Relaxed structures from a DFT study of N on O's site in amorphous In-Ga-Zn oxide (In:Ga:Zn = 4:1:1)

They can include metastable forms and reference structures, such as a clean host or a free molecule. Learned potentials proposed many of the starting structures, and made any amorphous part.

A periodic cell (Ga12In48NO101Zn12, charge +1), relaxed in r2SCAN:
174
Lattice="13.1748 0 0 0 13.1748 0 0 0 13.1748" pbc="T T T"
In 1.017 4.128 0.145
O 1.909 10.649 0.149
In 9.158 4.96 0.286
O 10.133 3.11 0.41
Ga 11.331 10.152 0.46
Ga 1.33 6.975 0.576
O 12.62 8.745 0.577
Zn 9.318 1.299 0.674
O 1.844 2.194 0.738
O 9.584 9.872 0.715
In 5.592 12.252 0.724
In 4.405 4.797 0.796
O 2.375 5.456 1.122
O 10.03 6.751 1.083
Zn 0.698 11.965 1.074
Ga 6.475 2.188 1.219
O 3.846 8.432 1.385
Ga 3.011 10.07 1.582
O 7.486 8.24 1.656
O 7.477 11.99 1.824
O 12.26 10.939 1.863
O 5.445 0.823 2.002
In 11.406 2.643 2.029
O 5.537 3.524 2.108
O 4.498 11.042 2.071
O 8.171 4.958 2.175
O 1.29 7.725 2.211
O 8.127 2.05 2.281
O 10.707 0.765 2.377
O 13.109 3.702 2.404
O 4.82 6.148 2.391
Ga 0.148 9.223 2.377
In 8.465 10.246 2.48
In 5.585 8.183 2.602
O 0.627 0.01 2.718
In 1.316 2.012 2.756
In 8.832 6.892 2.835
O 1.609 10.425 2.774
In 2.882 6.76 3.137
In 8.287 0.21 3.236
In 11.655 12.338 3.331
O 3.196 2.5 3.435
Zn 8.876 3.542 3.427
In 6.304 4.919 3.375
Ga 4.598 1.31 3.588
O 6.558 9.769 3.647
O 9.642 11.762 3.719
O 9.356 8.729 3.778
O 12.584 8.667 3.948
O 10.708 3.203 4.04
In 5.367 11.433 3.999
O 6.834 6.92 4.158
In 1.674 12.064 4.24
O 3.795 12.852 4.247
O 9.935 5.998 4.391
O 4.111 8.003 4.413
O 1.93 5.568 4.522
In 12.539 4.218 4.619
O 6.842 12.721 4.62
O 0.766 2.636 4.755
O 7.681 4.13 4.835
In 2.915 3.765 5.034
O 4.816 4.758 5.043
In 11.123 7.543 4.973
O 12.777 11.562 4.996
O 5.427 1.99 5.077
In 7.661 8.696 5.12
O 8.859 0.984 5.389
In 0.309 9.549 5.64
O 2.213 10.477 5.584
Zn 9.166 12.1 5.611
O 12.445 5.891 5.841
In 5.284 6.636 5.81
O 1.769 0.301 5.861
Zn 8.689 5.585 5.909
Zn 6.144 3.644 5.965
O 8.17 10.484 6.072
O 4.875 11.03 6.134
In 10.117 2.44 6.167
In 3.702 9.164 6.217
In 6.8 0.892 6.261
Ga 0.592 1.655 6.337
O 11.519 8.932 6.448
O 12.149 0.738 6.638
O 12.039 3.229 6.623
In 1.518 6.1 6.634
O 8.852 7.649 6.577
O 5.989 8.559 6.624
In 3.559 12.686 6.575
O 1.988 4.04 6.83
O 0.951 8.029 6.933
O 6.814 5.738 7.079
O 3.643 7.019 7.08
O 9.494 4.268 7.243
O 10.309 11.649 7.166
In 12.35 11.961 7.202
In 9.685 9.558 7.349
In 6.541 10.705 7.451
O 5.025 0.579 7.609
O 6.631 2.741 7.62
In 11.729 4.932 7.794
O 7.433 12.701 7.796
O 0.331 10.394 7.877
O 9.876 1.313 8.126
In 7.309 7.614 8.138
O 0.936 1.748 8.25
O 2.598 12.164 8.345
In 12.513 8.332 8.36
O 3.351 9.319 8.374
Zn 4.808 2.359 8.486
In 7.684 4.365 8.543
Zn 9.229 12.472 8.547
O 0.616 5.602 8.616
In 11.953 1.618 8.663
O 11.161 6.661 8.684
O 7.91 9.579 8.67
Ga 1.99 10.464 8.768
Ga 3.953 7.622 8.859
In 1.448 3.681 8.95
O 10.837 9.386 9.047
O 3.455 3.402 9.171
Ga 6.074 13.131 9.202
O 5.663 11.341 9.309
O 12.148 3.538 9.492
O 8.146 6.258 9.541
O 12.527 12.877 9.463
O 5.69 7.774 9.608
In 1.436 0.027 9.652
Ga 9.193 1.717 9.76
O 3.172 6.44 9.953
O 6.032 4.401 10.114
O 7.739 0.659 10.221
O 5.214 1.297 10.233
O 0.277 8.265 10.224
O 8.558 3.337 10.254
In 10.016 6.546 10.353
O 9.612 11.864 10.377
In 1.178 6.456 10.619
O 1.706 10.995 10.553
O 10.751 1.463 10.736
In 9.859 9.811 10.736
In 3.891 4.585 10.807
In 6.176 9.946 10.773
In 6.464 6.276 11.001
O 1.958 1.329 11.115
In 6.744 2.486 11.102
O 1.681 4.483 11.222
O 7.954 9.052 11.353
In 11.465 12.675 11.421
In 11.288 3.351 11.456
O 4.374 9.603 11.696
O 10.568 5.205 11.814
O 10.426 8.006 11.765
In 0.638 9.593 11.823
Zn 3.281 11.206 11.848
Zn 3.833 1.365 11.881
O 11.781 10.581 11.881
In 8.232 12.597 11.964
O 6.595 11.488 12.21
O 4.774 6.185 12.321
O 1.955 7.85 12.28
O 7.887 6.216 12.446
N 4.288 3.216 12.487
Zn 3.939 7.954 12.535
Ga 0.868 1.345 12.595
O 3.992 12.791 12.631
O 12.749 2.705 12.726
O 13.165 12.952 12.709
O 5.809 3.261 12.76
O 7.459 1.326 12.94
O 13.165 5.987 12.935
O 9.994 12.915 12.943
Zn 11.572 7.038 13.118
In 8.619 8.112 13.084

A periodic cell (Ga12In48NO101Zn12, charge +1), relaxed in HSE06:
174
Lattice="13.1748 0 0 0 13.1748 0 0 0 13.1748" pbc="T T T"
In 1.064 4.13 0.06
O 1.909 10.651 0.146
In 9.173 4.979 0.29
O 10.157 3.14 0.484
Ga 11.343 10.153 0.472
Zn 9.315 1.343 0.64
Ga 1.327 6.955 0.568
O 12.63 8.75 0.584
O 9.601 9.863 0.731
In 5.597 12.262 0.73
O 1.792 2.211 0.768
In 4.4 4.812 0.773
O 2.374 5.439 1.093
O 10.026 6.766 1.075
Zn 0.691 11.963 1.094
Ga 6.468 2.19 1.211
O 3.873 8.457 1.378
O 7.486 8.242 1.638
Ga 3.026 10.083 1.57
O 12.264 10.926 1.885
O 7.469 11.986 1.852
O 5.431 0.841 1.992
In 11.336 2.63 2.132
O 5.566 3.571 2.059
O 4.504 11.061 2.064
O 8.174 4.989 2.166
O 1.322 7.731 2.19
O 8.117 2.032 2.28
O 10.701 0.738 2.441
O 4.807 6.165 2.368
Ga 0.167 9.213 2.382
In 8.464 10.247 2.477
O 13.044 3.623 2.55
In 5.598 8.186 2.591
O 0.645 0.003 2.757
In 1.295 2.009 2.788
In 8.841 6.914 2.827
O 1.62 10.424 2.758
In 2.901 6.794 3.135
In 8.312 0.203 3.235
In 6.294 4.955 3.349
Zn 8.815 3.545 3.411
In 11.655 12.307 3.358
O 3.179 2.484 3.453
Ga 4.579 1.287 3.589
O 6.554 9.764 3.638
O 9.643 11.756 3.737
O 9.331 8.743 3.764
O 12.62 8.64 3.958
In 5.396 11.436 3.984
O 10.625 3.205 4.099
O 6.828 6.931 4.145
In 1.696 12.021 4.238
O 3.816 12.822 4.239
O 9.93 6.037 4.39
O 4.13 8.014 4.401
O 1.972 5.613 4.521
O 6.865 12.71 4.617
In 12.489 4.122 4.688
O 0.803 2.623 4.846
O 7.654 4.167 4.819
In 2.915 3.802 5.002
O 4.819 4.771 5.01
In 11.174 7.508 4.971
O 12.785 11.535 5.005
O 5.434 1.969 5.057
In 7.655 8.699 5.111
O 8.825 1.001 5.414
O 2.214 10.424 5.568
Zn 9.133 12.1 5.62
In 0.307 9.534 5.66
O 1.829 0.231 5.849
O 12.45 5.833 5.84
In 5.279 6.638 5.798
Zn 6.129 3.631 5.923
Zn 8.662 5.621 5.902
O 8.161 10.47 6.076
O 4.892 11.025 6.135
In 9.99 2.506 6.201
In 3.734 9.167 6.206
In 6.782 0.876 6.251
Ga 0.664 1.546 6.344
O 11.501 8.906 6.441
In 1.526 6.117 6.612
O 8.818 7.652 6.578
O 5.982 8.563 6.613
In 3.588 12.645 6.596
O 12.222 0.691 6.663
O 11.927 3.207 6.661
O 2.098 4.113 6.832
O 0.891 8.002 6.95
O 6.773 5.761 7.088
O 3.646 7.054 7.057
O 10.296 11.635 7.169
In 12.325 11.924 7.207
O 9.42 4.299 7.251
In 9.672 9.541 7.338
In 6.554 10.696 7.458
O 5.031 0.56 7.606
O 6.605 2.752 7.592
In 11.738 4.931 7.811
O 7.436 12.697 7.785
O 0.322 10.39 7.881
O 9.888 1.316 8.132
In 7.291 7.619 8.133
O 0.968 1.766 8.232
In 12.487 8.322 8.373
O 3.336 9.322 8.36
O 2.577 12.167 8.351
Zn 4.819 2.347 8.486
In 7.63 4.381 8.532
In 11.962 1.636 8.61
O 0.622 5.584 8.599
Zn 9.232 12.473 8.558
O 11.168 6.637 8.72
O 7.913 9.567 8.653
Ga 3.972 7.637 8.839
Ga 1.982 10.464 8.771
In 1.496 3.701 8.882
O 10.823 9.381 9.034
O 3.455 3.354 9.211
Ga 6.097 13.127 9.196
O 5.7 11.337 9.318
O 12.138 3.527 9.469
O 8.13 6.266 9.533
O 12.525 12.925 9.49
In 1.423 0.038 9.646
O 5.694 7.774 9.607
Ga 9.202 1.731 9.759
O 3.192 6.434 9.912
O 6.019 4.417 10.118
O 7.761 0.646 10.21
O 5.244 1.291 10.221
O 8.505 3.33 10.211
O 0.277 8.264 10.223
In 9.984 6.528 10.36
O 9.635 11.86 10.392
In 1.215 6.478 10.569
O 1.702 10.981 10.554
In 9.894 9.815 10.741
O 10.727 1.487 10.764
In 3.9 4.589 10.795
In 6.196 9.979 10.809
In 6.466 6.28 10.997
O 1.948 1.276 11.142
In 6.747 2.482 11.091
O 1.7 4.529 11.196
In 11.324 3.361 11.427
O 7.982 9.106 11.366
In 11.462 12.697 11.435
O 10.424 7.993 11.749
O 4.398 9.616 11.703
O 10.528 5.166 11.79
In 0.647 9.588 11.823
Zn 3.282 11.213 11.847
Zn 3.825 1.367 11.866
O 11.79 10.588 11.896
In 8.247 12.616 11.952
O 6.622 11.516 12.232
O 4.784 6.194 12.31
O 1.948 7.837 12.274
O 7.908 6.23 12.422
N 4.281 3.231 12.473
Zn 3.939 7.967 12.537
Ga 0.853 1.342 12.613
O 4.023 12.793 12.621
O 12.792 2.742 12.658
O 5.762 3.202 12.728
O 13.129 12.969 12.754
O 7.477 1.363 12.926
O 9.988 12.938 12.944
O 13.147 5.964 12.981
Zn 11.579 7.054 13.124
In 8.624 8.124 13.076

A periodic cell (Ga12In48NO101Zn12, net moment 1 μB), relaxed in r2SCAN:
174
Lattice="13.1748 0 0 0 13.1748 0 0 0 13.1748" pbc="T T T"
In 1.125 4.124 0.117
O 1.911 10.647 0.138
In 8.868 4.795 0.19
O 10.167 3.08 0.403
Ga 11.371 10.087 0.486
Ga 1.336 6.964 0.56
O 12.652 8.698 0.602
O 1.913 2.176 0.723
In 4.569 4.74 0.677
O 9.616 9.86 0.734
In 5.598 12.425 0.686
Zn 9.655 1.169 0.921
O 2.488 5.461 1.032
O 9.941 6.652 1.028
Zn 0.702 11.965 1.058
Ga 6.677 2.263 1.223
O 3.897 8.488 1.337
O 7.485 8.215 1.622
Ga 3.042 10.111 1.569
O 7.444 11.923 1.807
O 12.281 10.932 1.869
In 11.536 2.871 1.952
O 4.451 11.191 2.046
O 5.513 3.437 2.078
O 11.17 0.875 2.209
O 8.319 1.976 2.228
O 8.152 4.937 2.22
O 1.324 7.661 2.216
O 5.739 0.798 2.321
O 4.859 6.108 2.318
O 0.107 3.788 2.433
Ga 0.194 9.179 2.384
In 8.472 10.251 2.47
In 5.592 8.147 2.574
In 1.337 1.986 2.747
O 0.756 13.142 2.699
In 8.829 6.875 2.796
O 1.638 10.372 2.779
In 2.909 6.65 3.094
In 7.948 0.2 3.241
In 11.67 12.376 3.303
Zn 8.956 3.574 3.439
In 6.294 4.867 3.351
O 3.199 2.481 3.469
O 6.515 9.764 3.621
O 9.607 11.928 3.641
Ga 4.618 1.33 3.675
O 9.338 8.738 3.753
O 12.591 8.637 3.946
O 10.787 3.238 3.995
In 5.318 11.428 3.986
O 6.822 6.903 4.136
In 1.686 12.029 4.248
O 3.785 12.867 4.323
O 9.901 6.003 4.385
O 4.089 7.954 4.367
O 1.901 5.537 4.52
In 12.603 4.216 4.67
O 0.757 2.577 4.767
O 7.674 4.076 4.815
O 6.8 12.638 4.788
O 4.787 4.748 5
In 11.105 7.532 4.965
O 12.751 11.563 4.978
In 2.893 3.744 5.065
In 7.633 8.697 5.088
O 5.389 2.009 5.19
O 8.8 1.038 5.404
O 2.19 10.43 5.567
Zn 9.134 12.138 5.555
In 0.277 9.541 5.651
In 5.255 6.627 5.765
O 1.715 0.226 5.915
Zn 8.651 5.575 5.89
O 12.413 5.904 5.864
Zn 6.139 3.691 5.993
O 8.157 10.491 6.036
O 4.842 11.011 6.147
In 10.115 2.435 6.184
In 3.697 9.146 6.187
In 6.801 0.93 6.345
Ga 0.567 1.611 6.35
O 11.475 8.925 6.439
O 8.821 7.652 6.549
O 12.088 0.757 6.641
In 1.481 6.112 6.641
O 5.955 8.541 6.571
In 3.558 12.694 6.609
O 12.012 3.257 6.654
O 1.898 4.045 6.819
O 6.772 5.69 7.026
O 0.894 8.027 6.964
O 3.612 7.013 7.054
O 10.266 11.683 7.126
O 9.472 4.275 7.234
In 12.312 11.968 7.177
In 9.645 9.581 7.33
In 6.533 10.759 7.434
O 6.609 2.752 7.646
O 5.022 0.569 7.66
In 11.665 4.961 7.836
O 0.306 10.414 7.848
O 7.449 12.731 7.862
In 7.267 7.611 8.074
O 9.841 1.339 8.185
O 0.899 1.727 8.254
O 3.319 9.324 8.34
In 12.444 8.32 8.375
O 2.591 12.161 8.369
Zn 4.791 2.365 8.51
In 7.675 4.338 8.553
O 0.564 5.616 8.614
O 7.857 9.575 8.622
Zn 9.259 12.491 8.572
In 11.917 1.623 8.693
O 11.088 6.664 8.794
Ga 3.921 7.641 8.836
Ga 1.957 10.459 8.755
In 1.377 3.673 8.95
O 10.84 9.5 9.008
O 3.41 3.443 9.081
O 5.669 11.369 9.322
Ga 6.093 13.161 9.265
O 8.089 6.244 9.44
O 12.15 3.535 9.524
O 12.482 12.873 9.469
O 5.665 7.771 9.552
In 1.393 13.172 9.669
Ga 9.15 1.743 9.833
O 3.129 6.467 9.93
O 5.217 1.356 10.244
O 5.976 4.39 10.152
O 0.281 8.302 10.2
O 7.704 0.712 10.333
O 8.516 3.368 10.276
O 9.592 11.885 10.412
In 9.86 6.509 10.456
O 1.68 10.994 10.544
In 1.132 6.472 10.6
In 3.836 4.611 10.727
O 10.737 1.477 10.78
In 9.917 9.826 10.751
In 6.196 9.941 10.753
In 6.439 6.295 10.945
O 1.938 1.343 11.089
O 1.64 4.491 11.163
In 6.647 2.579 11.305
O 8.006 9.086 11.32
In 11.429 12.68 11.442
In 11.3 3.353 11.517
O 4.339 9.573 11.575
Zn 3.851 1.348 11.816
O 10.485 8.016 11.761
In 0.639 9.589 11.829
Zn 3.297 11.187 11.83
O 10.552 5.188 11.873
O 11.789 10.587 11.911
In 8.14 12.605 12.018
O 8.044 6.327 12.18
O 6.562 11.4 12.244
O 4.802 6.217 12.281
O 1.946 7.845 12.264
N 4.214 3.224 12.357
Zn 3.935 7.972 12.52
Ga 0.888 1.341 12.6
O 3.921 12.802 12.624
O 13.159 12.959 12.688
O 12.797 2.732 12.776
O 0.01 5.949 12.941
O 6.806 1 12.986
O 7.093 3.635 13.049
O 9.919 12.897 12.957
Zn 11.503 6.851 13.094
In 8.657 8.13 13.069

A periodic cell (Ga12In48NO101Zn12, net moment 1 μB), relaxed in HSE06:
174
Lattice="13.1748 0 0 0 13.1748 0 0 0 13.1748" pbc="T T T"
In 1.153 4.121 0.027
O 1.904 10.641 0.132
In 8.874 4.81 0.189
O 10.201 3.109 0.458
Ga 11.37 10.09 0.492
Ga 1.325 6.936 0.555
O 12.646 8.7 0.609
O 1.861 2.197 0.75
In 4.539 4.76 0.672
O 9.619 9.853 0.739
In 5.605 12.437 0.69
Zn 9.697 1.185 0.921
O 2.472 5.436 1.006
O 9.927 6.665 1.016
Zn 0.693 11.961 1.076
Ga 6.681 2.267 1.209
O 3.915 8.511 1.335
O 7.479 8.225 1.606
Ga 3.05 10.124 1.558
O 12.274 10.926 1.882
O 7.415 11.912 1.85
In 11.495 2.887 2.037
O 5.537 3.482 2.033
O 4.448 11.209 2.041
O 11.195 0.88 2.234
O 8.314 1.959 2.226
O 8.154 4.965 2.215
O 1.349 7.669 2.193
O 5.726 0.824 2.313
O 4.838 6.127 2.307
Ga 0.203 9.169 2.381
In 8.457 10.245 2.456
O 0.054 3.737 2.583
In 5.6 8.152 2.566
O 0.779 13.142 2.729
In 1.325 1.987 2.776
In 8.837 6.899 2.787
O 1.637 10.375 2.758
In 2.921 6.696 3.101
In 7.944 0.198 3.24
In 6.29 4.899 3.326
In 11.665 12.366 3.309
Zn 8.905 3.566 3.421
O 3.19 2.469 3.486
O 6.498 9.758 3.621
O 9.607 11.958 3.648
Ga 4.605 1.309 3.684
O 9.303 8.76 3.732
O 10.718 3.231 4.05
O 12.622 8.611 3.951
In 5.335 11.43 3.97
O 6.818 6.912 4.124
In 1.705 11.995 4.244
O 3.801 12.841 4.324
O 9.901 6.044 4.378
O 4.109 7.97 4.361
O 1.957 5.583 4.525
In 12.558 4.116 4.737
O 7.655 4.107 4.8
O 6.796 12.646 4.779
O 0.793 2.553 4.851
In 2.901 3.78 5.037
O 4.799 4.76 4.976
In 11.171 7.485 4.968
O 12.753 11.542 4.971
In 7.626 8.703 5.08
O 5.381 1.993 5.19
O 8.764 1.058 5.434
O 2.191 10.377 5.54
Zn 9.115 12.144 5.559
In 0.278 9.526 5.658
In 5.254 6.631 5.754
O 1.766 0.15 5.917
Zn 8.629 5.611 5.878
O 12.424 5.842 5.862
Zn 6.134 3.683 5.96
O 8.15 10.488 6.033
In 10 2.498 6.217
In 3.725 9.151 6.178
O 4.858 11.01 6.159
In 6.778 0.921 6.345
Ga 0.639 1.513 6.366
O 11.462 8.9 6.426
O 8.79 7.657 6.545
In 1.487 6.123 6.618
O 5.951 8.542 6.563
In 3.589 12.662 6.632
O 12.162 0.714 6.673
O 11.913 3.23 6.695
O 1.983 4.1 6.817
O 6.742 5.712 7.035
O 3.615 7.042 7.032
O 0.838 8 6.969
O 10.262 11.667 7.124
O 9.413 4.306 7.238
In 12.296 11.932 7.156
In 9.636 9.565 7.309
In 6.548 10.755 7.444
O 6.593 2.765 7.626
O 5.027 0.557 7.673
O 0.3 10.413 7.843
In 11.675 4.949 7.857
O 7.452 12.729 7.85
In 7.256 7.616 8.072
O 9.858 1.336 8.187
O 0.933 1.743 8.248
O 3.3 9.323 8.326
In 12.422 8.312 8.379
O 2.58 12.164 8.382
Zn 4.81 2.364 8.518
In 7.634 4.359 8.542
O 0.57 5.599 8.598
O 7.866 9.566 8.598
Zn 9.265 12.487 8.575
In 11.932 1.635 8.653
O 11.097 6.641 8.805
Ga 3.939 7.652 8.812
Ga 1.95 10.462 8.756
In 1.417 3.69 8.896
O 10.817 9.474 8.993
O 3.416 3.414 9.114
O 5.711 11.369 9.339
Ga 6.12 13.162 9.267
O 8.081 6.253 9.442
O 12.137 3.523 9.514
O 5.668 7.764 9.545
O 12.49 12.922 9.509
In 1.388 0.006 9.671
Ga 9.161 1.747 9.824
O 3.147 6.466 9.893
O 5.258 1.366 10.248
O 8.471 3.352 10.225
O 5.969 4.405 10.163
O 0.267 8.296 10.198
O 7.729 0.691 10.319
In 9.849 6.503 10.448
O 9.614 11.879 10.418
In 1.166 6.494 10.544
O 1.67 10.976 10.543
In 3.845 4.62 10.719
In 9.932 9.827 10.745
O 10.71 1.495 10.808
In 6.207 9.972 10.796
In 6.436 6.304 10.943
O 1.948 1.295 11.12
O 1.651 4.533 11.132
In 6.671 2.587 11.294
O 8.019 9.118 11.321
In 11.427 12.694 11.45
In 11.313 3.358 11.506
O 4.358 9.58 11.587
O 10.473 8.006 11.742
Zn 3.87 1.339 11.802
O 10.506 5.16 11.847
In 0.636 9.581 11.828
Zn 3.287 11.187 11.83
O 11.792 10.587 11.919
In 8.15 12.625 12.01
O 8.021 6.342 12.19
O 4.797 6.219 12.273
O 1.927 7.826 12.257
O 6.599 11.408 12.278
N 4.202 3.243 12.354
Zn 3.925 7.978 12.523
Ga 0.879 1.334 12.614
O 3.95 12.792 12.616
O 12.829 2.754 12.709
O 13.133 12.97 12.722
O 6.8 0.997 12.98
O 7.161 3.602 13.027
O 13.158 5.918 12.996
O 9.914 12.906 12.954
Zn 11.499 6.866 13.098
In 8.652 8.138 13.058

A periodic cell (Ga12In48NO101Zn12, charge -1), relaxed in r2SCAN:
174
Lattice="13.1748 0 0 0 13.1748 0 0 0 13.1748" pbc="T T T"
In 8.886 4.776 0.149
O 1.873 10.66 0.156
O 10.245 3.103 0.43
Ga 1.255 6.735 0.448
Ga 11.309 10.141 0.463
In 4.744 4.739 0.564
O 12.563 8.728 0.559
O 9.554 9.881 0.696
In 5.554 12.43 0.689
Zn 9.73 1.194 0.938
O 1.926 1.84 0.855
O 2.478 5.377 0.925
O 9.956 6.66 0.987
Zn 0.641 11.908 1.115
Ga 6.673 2.256 1.226
O 3.823 8.439 1.398
O 7.465 8.201 1.594
Ga 2.995 10.083 1.57
O 7.396 11.922 1.811
O 12.205 10.924 1.882
In 11.572 2.951 1.99
O 4.402 11.171 2.038
O 5.507 3.418 2.075
O 1.191 7.503 2.096
O 11.235 0.928 2.213
O 8.319 1.967 2.206
O 8.155 4.936 2.191
O 5.716 0.786 2.333
O 4.872 6.09 2.258
Ga 0.149 9.067 2.324
In 8.445 10.257 2.448
In 5.584 8.129 2.567
O 0.077 3.773 2.703
In 1.272 1.951 2.828
In 8.83 6.879 2.754
O 1.575 10.271 2.774
O 0.695 13.082 2.765
In 2.898 6.683 2.966
In 7.91 0.205 3.231
In 6.285 4.866 3.332
In 11.659 12.394 3.311
Zn 8.944 3.58 3.42
O 3.16 2.473 3.488
O 6.497 9.763 3.596
O 9.585 11.964 3.625
Ga 4.578 1.324 3.675
O 9.315 8.746 3.717
O 12.569 8.59 3.919
In 5.298 11.422 3.972
O 10.717 3.2 4.075
O 6.811 6.899 4.116
In 1.679 11.974 4.244
O 4.081 7.95 4.335
O 3.76 12.849 4.318
O 9.864 6.003 4.362
O 1.976 5.621 4.49
O 7.656 4.072 4.8
In 12.564 4.117 4.768
O 6.78 12.625 4.783
O 0.773 2.497 4.877
In 2.87 3.796 5.031
O 4.788 4.74 4.982
In 11.099 7.495 4.956
O 12.708 11.545 5
In 7.62 8.699 5.063
O 5.373 1.998 5.176
O 8.76 1.042 5.428
O 2.181 10.398 5.542
Zn 9.111 12.155 5.544
In 0.236 9.554 5.604
In 5.22 6.629 5.736
Zn 8.604 5.597 5.873
O 12.387 5.883 5.856
O 1.703 0.093 5.957
Zn 6.12 3.682 5.974
O 8.141 10.497 6.01
O 4.837 10.994 6.149
In 10.005 2.497 6.208
In 3.679 9.131 6.181
In 6.767 0.92 6.339
Ga 0.607 1.485 6.393
O 11.451 8.916 6.414
O 8.804 7.657 6.521
O 5.943 8.549 6.541
In 1.45 6.171 6.574
In 3.547 12.628 6.647
O 12.095 0.739 6.68
O 11.913 3.255 6.733
O 1.83 4.12 6.757
O 0.871 8.07 6.917
O 6.731 5.71 7.006
O 3.597 7.042 7.05
O 10.221 11.712 7.126
O 9.403 4.323 7.245
In 12.268 11.952 7.217
In 9.636 9.595 7.301
In 6.538 10.768 7.438
O 6.587 2.748 7.622
O 5.005 0.543 7.655
In 11.651 5.009 7.849
O 0.292 10.422 7.849
O 7.428 12.742 7.864
In 7.24 7.632 8.042
O 9.814 1.392 8.248
O 0.923 1.733 8.263
O 3.285 9.351 8.341
In 12.435 8.35 8.361
O 2.58 12.156 8.429
Zn 4.761 2.335 8.461
In 7.609 4.356 8.547
O 0.52 5.696 8.555
O 7.88 9.579 8.597
Zn 9.24 12.564 8.576
In 11.903 1.678 8.677
O 11.052 6.711 8.793
Ga 3.882 7.672 8.839
Ga 1.91 10.454 8.803
O 3.429 3.504 8.918
In 1.37 3.733 8.852
O 10.849 9.572 8.975
Ga 6.095 0.006 9.282
O 5.678 11.381 9.331
O 8.053 6.277 9.408
O 12.192 3.576 9.521
O 5.636 7.838 9.525
O 12.442 12.911 9.474
In 1.36 0.015 9.694
Ga 9.162 1.819 9.925
O 3.094 6.516 9.948
O 5.954 4.472 10.115
O 0.345 8.379 10.133
O 5.181 1.379 10.229
O 7.698 0.746 10.343
O 8.404 3.403 10.288
In 9.815 6.478 10.442
O 9.541 11.904 10.408
In 3.848 4.631 10.6
In 1.049 6.483 10.592
O 1.623 11.015 10.583
In 9.845 9.829 10.691
O 10.77 1.571 10.846
In 6.128 9.961 10.789
O 1.611 4.462 10.918
In 6.436 6.379 10.919
O 1.846 1.296 11.188
In 6.542 2.644 11.31
O 7.936 9.069 11.294
In 11.363 12.686 11.414
In 11.551 3.432 11.575
O 4.287 9.607 11.638
O 10.429 8.027 11.699
O 10.487 5.124 11.819
Zn 3.232 11.224 11.845
Zn 3.808 1.407 11.875
In 0.596 9.567 11.855
O 11.72 10.587 11.875
In 8.094 12.652 12.028
O 8.049 6.32 12.152
N 3.984 3.336 12.315
O 4.857 6.312 12.283
O 1.909 7.842 12.293
O 6.548 11.407 12.269
Zn 3.863 7.974 12.534
O 13.118 6.001 12.568
O 3.921 12.825 12.598
Ga 0.799 1.208 12.716
O 13.012 12.887 12.762
O 13.026 2.837 12.857
In 1.866 3.737 12.916
O 6.739 1.029 12.975
Zn 11.5 6.9 13.019
In 8.637 8.13 13.039
O 9.877 12.918 12.96
O 7.054 3.678 13.062
